Relaxed structures from a DFT study of gaseous AuMe(PMe3); name: methyl(trimethylphosphine)gold

They can include metastable forms and fragments. An ion may have rearranged or come apart. Learned potentials proposed many of the starting structures.

The neutral form of AuMe(PMe3) (1 Au, 4 C, 12 H and 1 P atoms, singlet), relaxed in ωB97X-D3(BJ):
18
pbc="F F F"
Au -1.519 0.656 0.44
C -3.356 1.45 0.973
H -4.064 0.659 1.279
H -3.818 2.001 0.136
H -3.263 2.153 1.819
C 1.938 0.861 0.159
P 0.508 -0.219 -0.148
C 0.686 -0.651 -1.905
C 0.963 -1.759 0.705
H 1.808 1.799 -0.401
H 2.881 0.381 -0.145
H 1.981 1.107 1.23
H -0.083 -1.389 -2.175
H 1.683 -1.066 -2.121
H 0.524 0.248 -2.516
H 0.201 -2.524 0.501
H 0.983 -1.579 1.79
H 1.948 -2.127 0.377

The cation of AuMe(PMe3) (1 Au, 4 C, 12 H and 1 P atoms, charge +1, doublet), relaxed in ωB97X-D3(BJ):
18
pbc="F F F"
Au -1.458 0.655 0.415
C -3.451 1.47 1.024
H -3.808 0.66 1.671
H -3.904 1.559 0.027
H -3.109 2.393 1.51
C 1.937 0.874 0.211
P 0.569 -0.236 -0.172
C 0.67 -0.592 -1.937
C 0.904 -1.785 0.688
H 1.813 1.821 -0.333
H 2.889 0.407 -0.086
H 1.957 1.084 1.289
H -0.112 -1.311 -2.218
H 1.658 -1.019 -2.173
H 0.527 0.333 -2.513
H 0.125 -2.522 0.446
H 0.909 -1.615 1.774
H 1.885 -2.177 0.377
